Relaxed structures: amorphous SiO2/HfO2 with an oxide layer of 75% Pa and 25% Zr

Each slab has the added oxide between SiO2 below and HfO2 above. Learned potentials melted, quenched and relaxed it. DFT then relaxed only its middle, for up to 12 steps.

A slab (Hf24O115Pa6Si24Zr2), relaxed in r2SCAN:
171
Lattice="10.5 0 0 0 10.5 0 0 0 30" pbc="T T F"
O 7.487 4.775 5.351
O 4.785 4.361 5.46
O 6.222 2.207 5.623
O 2.153 3.563 5.82
O 9.976 4.324 5.784
O 9.567 6.902 5.816
Si 6.265 3.812 5.909
O 1.538 8.068 6.036
O 0.274 1.742 6.11
Si 8.825 5.439 6.114
O 9.984 9.557 6.205
O 6.051 10.086 6.183
O 8.296 1.01 6.277
Si 3.409 4.463 6.343
Si 0.625 3.317 6.354
O 2.889 5.972 6.365
O 4.306 8.141 6.44
Si 6.728 1.001 6.607
Si 10.488 8.053 6.554
Si 9.77 0.587 6.697
Si 2.859 7.511 6.805
Si 5.507 8.925 7.186
O 6.395 3.799 7.53
O 8.242 5.737 7.6
O 6.797 7.999 7.624
O 0.604 3.731 7.909
O 3.838 4.085 7.877
O 6.477 1.127 8.235
O 0.049 7.833 8.206
O 9.853 0.628 8.304
Si 7.15 6.618 8.417
O 2.609 7.785 8.388
Si 5.287 4.387 8.539
O 4.895 9.647 8.505
O 5.663 5.964 8.605
Si 0.024 2.239 8.867
Si 1.283 8.145 9.209
Si 5.992 0.05 9.371
O 1.377 9.704 9.535
O 1.331 1.773 9.678
O 7.242 9.597 9.832
O 7.754 6.978 9.863
O 9.472 2.794 9.981
O 5.159 4.05 10.126
O 2.793 5.233 10.38
Si 1.472 0.412 10.578
O 0.15 4.962 10.617
O 1.239 7.308 10.577
O 5.481 0.691 10.749
Si 7.795 8.361 10.691
Si 4.194 4.939 11.092
Si 1.437 5.8 11.089
O 9.296 8.598 11.194
O 2.88 0.496 11.296
Si 9.926 3.684 11.271
O 0.301 0.184 11.693
O 4.846 6.317 11.672
O 6.849 8.11 12.033
O 0.523 2.944 12.258
O 3.847 3.928 12.348
O 8.729 4.118 12.25
Hf 4.459 0.372 12.396
O 4.38 8.895 12.389
Si 10.162 9.357 12.352
Si 5.328 7.617 12.509
O 1.608 5.63 12.69
O 0.721 8.398 13.069
O 5.404 2.119 13.387
O 6.144 4.595 13.49
O 9.064 9.694 13.508
Si 4.87 3.654 13.577
O 2.79 1.52 13.718
Pa 1.748 3.111 13.943
Zr 8.032 4.501 14.028
O 8.525 6.567 13.984
O 6.298 10.463 14.029
O 5.689 7.335 14.087
Zr 1.252 6.942 14.299
O 7.815 2.406 14.514
Pa 7.706 8.445 14.475
Si 6.479 1.494 14.558
O 3.086 7.18 14.8
O 3.871 3.804 14.856
O 0.782 4.929 14.97
O 0.266 2.646 15.685
Hf 4.666 6.811 15.892
O 5.777 1.908 15.983
O 0.469 7.695 16.031
O 8.938 4.609 16.055
O 5.982 5.223 16.091
Si 0.019 4.168 16.244
O 8.024 9.865 16.152
O 7.694 7.372 16.419
O 5.289 8.504 16.699
O 0.378 0.038 16.854
Pa 4.654 3.388 17.094
O 3.536 5.549 17.096
Pa 9.135 0.924 17.3
O 3.174 1.991 17.388
Hf 7.608 5.604 17.424
O 0.886 4.542 17.554
Hf 0.753 8.711 17.616
Hf 6.915 8.801 17.755
O 9.333 2.921 18.217
O 7.27 0.383 18.306
O 6.54 4.05 18.251
O 9.43 8.959 18.44
O 9.214 5.949 18.533
Hf 2.264 5.355 18.654
O 6.517 6.834 18.732
O 2 7.357 18.717
O 2.337 9.97 18.845
O 3.677 4.001 19.105
O 5.091 1.973 19.161
Hf 3.046 1.325 19.303
O 9.726 0.851 19.454
O 5.981 9.157 19.542
O 1.435 2.368 19.926
Hf 6.215 0.541 20.118
Pa 9.976 2.826 20.203
Pa 6.024 3.863 20.315
Hf 9.464 6.362 20.379
O 7.475 2.414 20.457
Hf 2.32 8.714 20.463
Hf 9.555 9.485 20.494
O 0.478 4.899 20.575
Hf 5.981 7.426 20.642
O 0.391 7.807 20.573
O 8.126 7.843 20.721
O 4.063 7.863 20.724
O 4.216 0.328 20.862
O 4.911 5.471 20.917
O 7.831 5.141 20.967
O 0.898 10.236 21.072
O 7.885 10.449 21.093
O 2.597 3.834 22.62
O 6.099 3.831 22.618
O 9.594 3.833 22.617
O 2.601 9.084 22.624
O 6.095 9.082 22.617
O 9.596 9.082 22.62
O 2.597 1.112 22.816
O 6.095 1.11 22.817
O 9.596 1.109 22.814
O 2.597 6.362 22.814
O 6.097 6.359 22.812
O 9.597 6.361 22.814
Hf 0.846 5.249 23.102
Hf 4.347 5.247 23.1
Hf 7.846 5.247 23.101
Hf 0.846 10.499 23.105
Hf 4.346 10.497 23.106
Hf 7.844 10.497 23.102
Hf 2.596 2.585 24.204
Hf 6.096 2.585 24.205
Hf 9.595 2.585 24.202
Hf 2.598 7.833 24.206
Hf 6.097 7.834 24.202
Hf 9.597 7.834 24.205
O 0.846 1.44 24.629
O 4.344 1.438 24.631
O 7.846 1.439 24.627
O 0.843 3.881 24.576
O 4.348 3.88 24.576
O 7.846 3.881 24.578
O 0.848 6.688 24.629
O 4.348 6.686 24.627
O 7.847 6.688 24.626
O 0.846 9.13 24.58
O 4.35 9.129 24.582
O 7.844 9.13 24.577

A slab (Hf24O115Pa6Si24Zr2), relaxed in r2SCAN:
171
Lattice="10.5 0 0 0 10.5 0 0 0 30" pbc="T T F"
O 8.751 1.072 5.365
O 0.899 1.515 5.482
O 9.747 3.645 5.573
O 7.981 8.925 5.643
O 6.188 0.344 5.843
O 9.071 6.394 5.849
O 3.649 1.097 5.897
Si 9.928 2.061 5.953
Si 7.746 10.481 6.082
O 7.373 4.471 6.222
Si 8.949 4.845 6.354
Si 2.13 1.106 6.481
Si 8.864 7.868 6.524
O 10.311 8.581 6.603
Si 5.07 1.144 6.695
O 5.533 2.681 6.862
O 1.906 10.106 7.057
Si 6.373 3.944 7.372
O 9.815 1.931 7.582
O 2.064 2.247 7.614
O 8.029 0.079 7.688
O 5.334 5.141 7.713
Si 0.784 9.171 7.74
O 9.45 4.824 7.911
O 8.181 7.773 8.009
O 4.922 0.519 8.195
O 1.421 7.861 8.426
Si 9.256 0.728 8.521
O 7.304 3.575 8.666
O 10.433 10.126 8.752
O 3.167 4.187 8.862
Si 4.35 5.271 8.982
Si 2.384 2.801 9.077
O 3.718 6.763 9.061
Si 8.491 4.53 9.199
O 3.35 9.403 9.389
Si 2.677 7.945 9.454
Si 4.135 0.298 9.575
Si 8.335 7.38 9.564
O 7.801 5.875 9.718
O 3.266 1.643 9.839
O 1.021 2.866 9.937
O 9.155 1.395 9.994
O 9.834 7.483 10.168
O 5.054 4.993 10.431
O 7.279 8.223 10.438
O 9.263 3.946 10.454
Si 10.095 2.578 10.654
O 5.116 0.073 10.831
O 1.918 7.933 10.88
Si 0.384 7.733 11.388
Si 4.884 5.452 11.991
Si 6.901 7.878 11.978
O 5.638 6.908 12.145
O 10.234 2.385 12.238
O 3.303 5.743 12.267
O 0.595 6.406 12.305
O 10.348 8.979 12.28
Si 5.472 10.488 12.388
O 6.707 9.414 12.562
O 8.17 7.439 12.873
O 5.861 1.434 12.952
O 5.488 4.378 13.047
Si 1.916 5.864 13.095
O 4.285 9.775 13.266
O 1.471 4.394 13.558
Pa 8.97 9.205 13.905
O 8.112 3.311 14.198
Pa 10.252 3.285 14.159
O 2.212 6.935 14.322
O 10.118 0.574 14.447
Pa 6.1 2.86 14.526
O 7.571 0.255 14.739
O 1.581 2.127 14.784
Si 4.035 10.033 14.845
O 3.976 1.156 14.94
O 0.224 8.619 15.149
O 10.048 5.174 15.239
O 2.574 9.453 15.306
O 4.022 3.537 15.428
Si 1.713 8.039 15.389
Si 2.99 2.299 15.547
O 7.769 8.22 15.501
O 6.273 4.639 15.949
O 5.152 9.519 15.86
Pa 0.462 0.507 16.309
Pa 7.785 6.123 16.417
O 9.932 2.355 16.471
O 6.191 1.817 16.567
O 2.373 4.941 16.643
Pa 7.045 10.253 16.628
Zr 4.302 5.118 16.91
O 1.828 7.443 16.889
O 9.199 10.199 16.886
O 2.455 1.831 17.003
Hf 0.511 5.493 17.018
O 5.75 6.797 17.072
O 9.468 7.116 17.106
O 9.13 4.643 17.482
Hf 9.319 2.857 18.44
O 4.233 3.729 18.431
O 0.764 3.821 18.517
O 7.414 8.865 18.556
O 7.525 1.042 18.654
O 0.513 1.227 18.666
O 3.913 6.269 18.733
O 4.022 8.808 18.742
O 7.41 3.586 18.755
O 7.565 6.364 18.831
O 0.519 8.946 18.76
O 4.066 1.169 18.933
O 0.564 6.387 18.926
Zr 5.838 2.347 19.001
Hf 2.319 2.36 18.991
Hf 5.72 7.626 19.035
Hf 9.305 7.688 19.107
Hf 2.252 7.774 19.063
O 9.378 3.89 20.296
Hf 7.565 4.941 20.301
Hf 4.067 4.998 20.328
Hf 4.049 10.214 20.311
Hf 7.566 10.326 20.299
Hf 0.442 10.38 20.282
O 2.389 3.853 20.442
Hf 0.61 4.972 20.357
O 5.741 3.852 20.529
O 5.812 9.145 20.491
O 9.216 9.131 20.508
O 2.264 9.188 20.528
O 9.273 1.13 20.749
O 2.185 1.196 20.698
O 5.885 1.178 20.736
O 5.741 6.405 20.696
O 2.318 6.44 20.75
O 9.296 6.398 20.754
O 0.536 0.024 22.411
O 4.037 0.019 22.409
O 7.541 0.018 22.409
O 0.543 5.275 22.416
O 4.035 5.267 22.413
O 7.536 5.269 22.411
O 4.038 2.545 22.606
O 7.54 2.545 22.605
O 0.538 2.552 22.602
O 0.54 7.801 22.605
O 4.038 7.794 22.608
O 7.54 7.795 22.606
Hf 2.286 1.434 22.891
Hf 5.788 1.432 22.893
Hf 9.29 1.433 22.895
Hf 2.288 6.682 22.9
Hf 5.788 6.681 22.896
Hf 9.29 6.684 22.895
Hf 0.539 4.018 23.997
Hf 4.037 4.017 23.997
Hf 7.539 4.016 23.995
Hf 0.539 9.27 23.995
Hf 4.039 9.268 23.993
Hf 7.54 9.268 23.994
O 2.287 0.063 24.364
O 5.788 0.06 24.366
O 9.287 0.061 24.37
O 2.287 2.869 24.421
O 5.789 2.868 24.419
O 9.29 2.869 24.422
O 2.289 5.311 24.376
O 5.787 5.31 24.369
O 9.286 5.31 24.367
O 2.289 8.122 24.424
O 5.789 8.12 24.42
O 9.29 8.119 24.422

A slab (Hf24O115Pa6Si24Zr2), relaxed in r2SCAN:
171
Lattice="10.5 0 0 0 10.5 0 0 0 30" pbc="T T F"
O 8.5 3.417 5.032
O 6.526 1.433 5.55
Si 7.221 2.867 5.952
O 3.839 0.305 6.12
O 5.876 3.805 6.164
Si 9.366 3.855 6.421
Si 5.399 0.698 6.516
O 0.466 3.497 6.641
O 9.153 5.465 6.574
O 6.089 9.77 6.784
O 1.533 9.385 6.971
Si 2.679 0.043 7.268
O 8.234 2.994 7.304
O 3.312 3.668 7.265
O 7.688 7.738 7.362
O 1.906 1.447 7.5
Si 4.943 3.433 7.475
Si 1.785 3.06 7.566
O 5.182 1.82 7.707
Si 8.811 6.591 7.695
O 10.291 7.312 7.887
Si 6.584 8.789 7.952
Si 1.046 8.331 8.15
O 2.461 7.602 8.593
O 5.242 8.067 8.574
O 3.459 9.999 8.614
O 5.672 4.279 8.655
O 8.081 5.749 8.892
O 7.314 9.8 9.001
O 1.367 3.552 9.063
Si 3.756 8.474 9.146
O 0.505 9.265 9.364
Si 7.045 4.646 9.538
O 8.065 3.421 9.97
Si 1.844 4.391 10.393
O 3.016 5.539 10.397
Si 7.39 9.662 10.588
O 3.841 8.096 10.708
Si 10.277 9.112 10.822
O 8.925 10.017 10.919
O 6.402 5.172 10.963
O 0.519 5.075 11.073
O 9.916 7.528 11.113
O 6.181 0.018 11.221
O 7.106 8.156 11.152
O 2.498 3.229 11.28
Si 8.476 3.01 11.488
Si 3.266 6.771 11.473
O 9.909 2.291 11.778
Si 0.333 6.459 11.944
O 7.235 2.131 11.998
O 1.79 7.144 12.01
O 0.698 9.649 12.018
O 4.484 1.792 12.196
Si 5.984 1.193 12.297
O 8.382 4.339 12.421
Si 6.882 4.971 12.513
Si 3.111 2.554 12.58
Si 6.984 7.99 12.745
O 4.118 6.451 12.807
O 1.873 1.502 12.95
Si 0.293 2.096 13.137
O 7.131 6.426 13.226
O 5.65 8.578 13.381
O 5.927 4.107 13.466
O 10.405 6.279 13.495
O 3.083 9.132 13.523
O 8.224 8.618 13.585
O 6.202 0.684 13.801
O 0.517 3.529 13.834
O 3.258 3.556 13.83
Pa 1.243 9.834 14.033
O 10.268 0.942 14.127
Pa 4.227 7.706 14.631
Zr 4.821 3.867 15.102
O 10.453 8.534 15.074
Pa 0.981 4.991 15.24
O 2.335 6.752 15.184
Pa 8.77 7.328 15.158
Si 5.851 0.683 15.343
O 9.223 5.109 15.333
O 5.095 5.777 15.628
O 4.689 1.786 15.673
O 6.597 7.822 15.986
O 2.422 9.404 15.985
O 5.048 9.863 15.969
O 6.64 3.615 16.215
O 7.172 0.64 16.255
O 2.931 4.24 16.495
O 0.078 3.485 16.683
O 1.877 1.37 16.924
O 0.443 6.534 16.874
Pa 8.408 3.952 17.053
O 8.001 6.151 17.132
Zr 3.594 0.447 17.156
O 3.952 7.435 17.189
O 8.804 8.524 17.187
Hf 2.089 7.944 17.291
Hf 6.964 9.427 17.304
Hf 5.789 6.454 17.463
O 8.947 1.983 17.997
Hf 0.533 2.056 18.11
Si 3.137 3.96 18.084
O 4.157 2.703 18.266
Hf 9.502 6.918 18.373
O 2.614 9.61 18.461
O 4.925 0.235 18.711
O 6.151 8.066 18.663
O 6.661 5.008 18.753
O 3.846 5.235 18.834
O 1.717 3.601 18.857
O 9.724 4.936 18.861
O 10.494 0.144 19.124
O 0.65 7.824 19.138
O 7.578 10.082 19.13
Hf 8.697 1.094 19.814
O 7.069 2.308 20.044
O 8.426 7.201 20.11
O 3.372 7.681 20.118
Pa 5.073 2.081 20.235
O 10.311 2.378 20.194
Hf 3.692 9.613 20.17
O 3.354 1.345 20.475
Hf 0.283 4.213 20.535
Hf 0.298 9.246 20.485
Hf 7.18 5.4 20.593
Hf 7.028 8.647 20.583
Hf 3.872 5.952 20.748
O 5.878 6.937 20.964
O 5.536 10.006 21.143
O 5.403 4.468 21.159
O 2.069 5.034 21.178
O 1.971 9.857 21.21
O 8.953 9.915 21.183
O 8.994 4.756 21.273
O 3.777 8.595 22.846
O 3.776 3.343 22.855
O 7.272 3.347 22.857
O 0.278 3.351 22.853
O 0.277 8.6 22.854
O 7.277 8.599 22.85
O 0.278 0.627 23.04
O 3.778 0.622 23.048
O 7.279 0.626 23.043
O 3.776 5.869 23.042
O 7.278 5.873 23.045
O 0.276 5.878 23.051
Hf 2.024 4.758 23.337
Hf 5.527 4.754 23.336
Hf 9.028 4.761 23.338
Hf 2.027 10.009 23.332
Hf 5.529 10.008 23.332
Hf 9.028 10.01 23.333
Hf 0.279 2.094 24.435
Hf 3.778 2.092 24.439
Hf 7.278 2.092 24.438
Hf 0.278 7.348 24.439
Hf 3.778 7.342 24.43
Hf 7.278 7.345 24.433
O 2.023 3.386 24.811
O 5.523 3.387 24.815
O 9.029 3.386 24.808
O 2.03 8.638 24.805
O 5.526 8.637 24.804
O 9.027 8.639 24.806
O 2.026 0.944 24.861
O 5.53 0.945 24.86
O 9.028 0.944 24.861
O 2.029 6.197 24.862
O 5.527 6.196 24.856
O 9.025 6.197 24.867

A slab (Hf24O115Pa6Si24Zr2), relaxed in r2SCAN:
171
Lattice="10.5 0 0 0 10.5 0 0 0 29" pbc="T T F"
O 1.021 2.878 5.026
O 8.848 3.365 5.006
O 9.662 0.844 5.157
O 3.728 3.622 5.191
O 1.872 5.429 5.213
O 8.555 5.945 5.236
O 8.934 8.699 5.153
O 5.6 1.878 5.494
Si 10.038 2.383 5.546
O 6.349 4.383 5.488
Si 2.183 3.877 5.621
Si 7.954 4.515 5.752
O 3.03 7.819 5.84
Si 5.149 3.364 5.94
Si 8.817 10.15 5.888
Si 9.135 7.288 5.955
O 4.617 9.996 6.008
O 7.244 10.468 6.005
O 0.26 7.228 6.133
Si 1.817 6.752 6.168
Si 5.798 0.552 6.385
Si 4.233 8.568 6.675
O 5.679 7.827 6.87
O 10.024 2.492 7.174
O 2.139 3.711 7.242
O 8.223 7.359 7.314
O 8.171 4.303 7.368
O 9.385 9.998 7.389
O 4.959 3.397 7.567
O 2.187 6.271 7.679
O 5.723 0.973 7.967
Si 6.803 7.678 8.039
Si 9.48 3.697 8.116
O 0.044 4.913 8.218
O 3.749 8.803 8.189
O 1.15 9.013 8.187
Si 1.66 4.864 8.275
Si 10.202 9.527 8.671
Si 5.349 2.339 8.752
O 6.279 6.478 9.022
O 6.941 8.999 8.975
Si 2.463 8.865 9.163
O 3.975 2.247 9.648
O 9.337 3.173 9.625
O 9.348 8.456 9.583
O 10.488 0.255 9.678
O 2.03 4.278 9.701
O 6.528 2.803 9.794
O 4.442 4.775 9.937
O 2.333 7.496 10.054
Si 3.388 3.606 10.273
Si 5.545 5.892 10.322
Si 7.951 9 10.277
O 2.718 10.015 10.291
O 8.332 10.404 11.01
Si 9.736 3.117 11.174
O 6.589 5.064 11.228
O 4.654 6.965 11.199
Si 10.003 0.137 11.267
Si 6.756 3.443 11.291
O 7.197 8.085 11.387
Si 3.03 7.181 11.467
O 10.236 1.718 11.727
O 2.894 3.411 11.799
O 0.244 4.246 11.789
Si 3.251 9.983 11.829
O 4.898 9.951 11.821
O 8.303 3.418 11.923
O 2.288 5.952 12.177
O 0.187 9.637 12.228
O 5.88 2.692 12.386
Si 1.765 4.442 12.367
O 3.032 8.453 12.471
O 2.695 0.604 12.832
Pa 5.949 8.579 13.046
O 5.623 6.38 13.684
O 1.717 4.086 13.93
O 7.847 8.415 13.973
Zr 5.843 2.054 14.314
O 5.752 10.495 14.317
O 7.962 1.853 14.418
Pa 8.788 3.765 14.47
Pa 2.096 1.637 14.613
O 3.926 2.516 14.586
O 10.428 2.281 14.799
O 6.629 4.15 14.864
O 10.007 5.506 15.053
O 5.242 8.172 15.319
O 10.204 9.891 15.439
Pa 5.576 6.023 15.612
Pa 9.085 8.224 15.608
Hf 1.349 4.98 15.741
O 2.731 0.14 15.956
O 2.688 6.343 16.084
O 7.555 6.663 16.093
Zr 9.175 1.058 16.187
O 7.803 9.932 16.234
O 2.032 3.156 16.335
O 5.918 1.55 16.431
O 8.717 3.218 16.448
Pa 5.621 10.007 16.529
O 0.357 1.016 17.499
O 6.183 5.094 17.724
O 0.991 8.368 17.72
O 0.97 5.088 17.781
O 6.074 8.097 17.819
O 8.967 8.086 17.822
Hf 1.997 10.162 17.835
O 3.508 8.621 17.972
O 8.405 1.416 18.111
O 3.516 4.94 18.135
Hf 7.639 3.291 18.234
O 8.716 5.027 18.222
Hf 2.325 6.822 18.178
O 3.156 1.432 18.257
Hf 2.296 3.292 18.336
Hf 7.51 6.712 18.375
O 5.713 10.405 18.723
O 5.941 3.042 19.316
Hf 9.955 1.255 19.464
O 0.701 3.118 19.491
Hf 4.948 4.938 19.527
Hf 10.204 5.001 19.539
Hf 4.883 8.461 19.504
Hf 10.175 8.465 19.491
Hf 4.655 1.38 19.596
O 0.882 10.198 19.588
O 0.879 6.711 19.687
O 6.107 6.627 19.862
O 3.587 6.783 19.882
O 3.544 3.243 20.049
O 8.737 3.175 19.968
O 8.842 6.764 20.025
O 8.888 10.084 20.024
O 3.671 10.122 20.119
O 4.748 1.432 21.67
O 9.995 1.429 21.651
O 4.746 4.93 21.669
O 9.996 4.924 21.654
O 4.749 8.426 21.669
O 9.996 8.429 21.652
O 7.467 4.926 21.848
O 7.468 8.425 21.845
O 2.22 1.428 21.857
O 7.467 1.425 21.854
O 2.222 4.924 21.86
O 2.223 8.429 21.859
Hf 8.585 3.176 22.132
Hf 8.586 6.675 22.132
Hf 8.584 10.175 22.131
Hf 3.338 3.176 22.155
Hf 3.339 6.677 22.153
Hf 3.337 10.179 22.152
Hf 0.744 1.425 23.24
Hf 0.748 4.923 23.242
Hf 6.004 4.925 23.249
Hf 0.747 8.427 23.24
Hf 6.005 8.423 23.247
Hf 6.003 1.424 23.252
O 4.709 3.18 23.629
O 9.953 3.175 23.607
O 4.708 6.677 23.629
O 9.954 6.677 23.607
O 4.708 10.179 23.624
O 9.952 10.181 23.606
O 1.895 3.173 23.677
O 7.152 3.177 23.665
O 1.894 6.676 23.669
O 7.152 6.676 23.663
O 1.893 10.176 23.673
O 7.151 10.17 23.666

A slab (Hf24O115Pa6Si24Zr2), relaxed in r2SCAN:
171
Lattice="10.5 0 0 0 10.5 0 0 0 30" pbc="T T F"
O 0.058 4.29 5.298
O 0.013 8.662 5.29
O 9.067 2.102 5.406
O 8.322 10.027 5.368
O 1.52 6.485 5.54
O 8.272 7.332 5.563
O 2.578 8.879 5.629
O 6.614 1.457 5.687
O 2.605 4.09 5.662
O 8.034 4.657 5.76
Si 9.034 8.709 5.939
Si 8.101 0.973 6.042
Si 9.26 3.594 5.966
Si 1.323 4.971 6.037
Si 1.286 8.006 6.018
O 4.25 2.17 6.146
O 4.821 10.1 6.053
O 4.728 7.453 6.184
Si 5.319 1.043 6.543
O 4.949 4.838 6.485
Si 3.943 8.838 6.479
Si 3.852 3.66 6.575
Si 8.076 6.075 6.567
Si 5.199 6.271 7.189
O 6.773 6.34 7.45
O 9.481 3.463 7.583
O 9.29 6.03 7.648
O 1.049 8.034 7.63
O 9.126 8.83 7.563
O 8.233 0.871 7.665
O 1.112 4.947 7.665
O 5.707 0.946 8.133
O 3.523 3.583 8.135
O 3.565 8.89 8.058
Si 10.117 4.784 8.287
O 4.507 6.543 8.637
Si 10.39 8.672 8.566
O 0.025 10.316 8.818
Si 7.152 0.854 8.884
O 1.491 1.993 8.912
Si 3.96 7.936 9.308
Si 2.819 2.867 9.393
Si 0.757 0.838 9.815
O 7.293 10.02 9.803
O 10.128 4.515 9.876
O 6.863 2.094 9.964
O 0.058 8.053 10.036
O 4.078 2.123 10.131
O 2.662 7.769 10.243
O 5.097 8.643 10.202
O 2.05 3.77 10.495
O 1.628 10.24 10.702
O 10.466 1.924 10.758
Si 5.505 2.012 10.891
Si 0.466 3.51 10.882
Si 1.395 8.584 10.85
Si 6.235 9.492 10.946
O 5.609 0.445 11.535
O 6.912 8.616 12.09
O 5.455 2.852 12.285
O 0.284 3.89 12.423
O 1.226 8.384 12.408
O 5.816 6.272 12.942
O 8.559 6.864 13.023
O 3.068 0.98 13.214
O 2.748 4.609 13.168
Si 7.001 7.374 13.179
Si 1.196 4.505 13.636
Zr 4.711 4.645 13.634
O 0.274 0.654 13.745
Zr 4.996 1.068 13.667
O 4.953 9.589 13.785
Pa 1.888 9.895 13.8
O 0.566 5.994 13.893
Si 9.636 6.701 14.245
O 4.404 2.78 14.775
O 6.958 7.92 14.755
O 2.519 8.106 14.834
O 0.931 3.595 15.008
O 9.921 8.117 15.014
O 6.138 4.711 15.096
O 6.357 0.811 15.257
O 8.832 2.82 15.284
O 8.924 5.652 15.265
Hf 10.385 1.611 15.485
O 3.584 5.18 15.492
Hf 5.655 9.313 15.65
O 3.868 10.35 15.918
O 1.309 0.004 15.952
O 8.903 0.455 16.251
Pa 2.844 6.989 16.47
O 4.951 7.553 16.483
Hf 7.481 2 16.571
Hf 9.922 4.444 16.62
Pa 6.855 5.905 16.603
Pa 3.788 3.338 16.712
Hf 9.016 8.893 16.656
Si 2.621 10.362 16.925
O 7.866 4.132 17.138
O 1.081 5.748 17.055
O 7.032 9.319 17.34
O 10.451 2.65 17.392
O 8.514 7.038 17.409
O 5.424 2.19 17.514
O 2.614 1.264 17.702
O 5.126 4.844 17.707
O 2.64 9.009 17.835
O 10.324 9.207 18
O 2.611 3.662 18.349
O 3.204 6.371 18.45
O 7.743 1.924 18.579
O 9.768 4.943 18.686
O 4.902 10.261 18.898
O 6.906 6.128 19.106
Pa 1.423 5.483 19.376
Hf 6.606 9.194 19.375
O 10.346 0.953 19.5
Hf 5.52 1.71 19.526
Hf 1.768 1.831 19.471
Hf 9.252 2.734 19.623
Pa 5.011 5.532 19.811
Hf 8.795 6.351 19.806
O 0.216 7.236 19.768
O 8.418 8.441 19.816
O 5.209 7.854 19.863
Hf 3.512 9.046 19.862
Hf 10.32 9.421 19.932
O 0.706 3.499 20.006
O 3.602 1.675 20.309
O 5.767 3.613 20.266
O 1.822 10.2 20.308
O 6.842 0.434 20.432
O 3.18 4.688 20.644
O 8.356 4.365 20.679
O 2.721 7.35 20.671
O 9.072 1.819 21.532
O 4.127 9.727 21.709
O 1.303 2.043 21.778
O 0.982 5.462 21.867
O 9.205 6.491 21.945
O 9.377 9.322 22.001
O 5.788 5.705 22.061
O 6.692 9.08 22.142
Hf 2.581 0.529 22.342
Hf 2.296 3.874 22.307
Hf 7.28 4.187 22.328
Hf 7.722 0.425 22.41
O 6.585 2.265 22.483
Hf 2.188 7.136 22.564
O 1.729 9.105 22.679
O 3.608 2.425 22.834
Hf 7.859 7.609 23.09
Hf 10.279 2.11 23.253
O 3.224 5.331 23.313
O 8.913 3.606 23.374
Hf 10.068 5.418 23.47
Hf 5.067 9.245 23.545
Hf 10.452 9.389 23.711
O 7.79 5.681 23.776
O 3.771 7.659 23.771
O 9.102 0.567 23.918
O 1.1 0.661 23.863
Hf 5.194 2.016 23.916
O 0.875 3.799 23.895
Hf 5.078 5.918 23.876
O 6.386 0.326 24.036
O 0.651 7.078 23.956
O 3.873 0.308 24.075
O 6.156 7.631 24.309
O 5.525 3.966 24.39
O 8.918 8.367 24.483
